Relaxed structures from a DFT study of the gas-phase abstraction Ru(EtCp)(dmpd) + H → Ru(CH3C(CH2)CHC(CH2)CH2)(EtCp) + H2; dmpd: 2,4-dimethylpentadienyl

They can include metastable forms and fragments. Learned potentials proposed many of the starting structures.

The reactants' complex (14 C, 21 H and 1 Ru atoms, doublet), relaxed in ωB97X-D3(BJ):
36
pbc="F F F"
Ru -0.215 -0.906 -0.242
C 0.211 -2.133 1.47
H -0.556 -2.849 1.788
H 1.208 -2.563 1.42
C 0.001 -0.778 1.875
C -1.191 -0.404 2.726
H -0.9 -0.408 3.79
H -2.009 -1.128 2.6
H -1.568 0.601 2.483
C 0.778 0.258 1.281
H 0.41 1.277 1.447
C 2.14 0.186 0.713
C 2.567 1.2 -0.079
H 3.583 1.214 -0.485
H 1.909 2.035 -0.337
C 3.096 -0.93 1.081
H 2.899 -1.842 0.501
H 4.131 -0.619 0.874
H 3.018 -1.181 2.15
C -0.758 2.952 -1.347
H -1.823 3.202 -1.214
H -0.336 2.742 -0.352
H -0.255 3.844 -1.749
C -0.578 1.758 -2.282
H -1.042 1.985 -3.258
H 0.493 1.593 -2.483
C -1.168 0.473 -1.76
C -0.945 -0.829 -2.304
H -0.313 -1.055 -3.162
C -1.734 -1.778 -1.564
H -1.802 -2.847 -1.756
C -2.438 -1.056 -0.556
H -3.122 -1.483 0.176
C -2.088 0.32 -0.675
H -2.456 1.124 -0.039
H 0.854 -1.973 -0.728
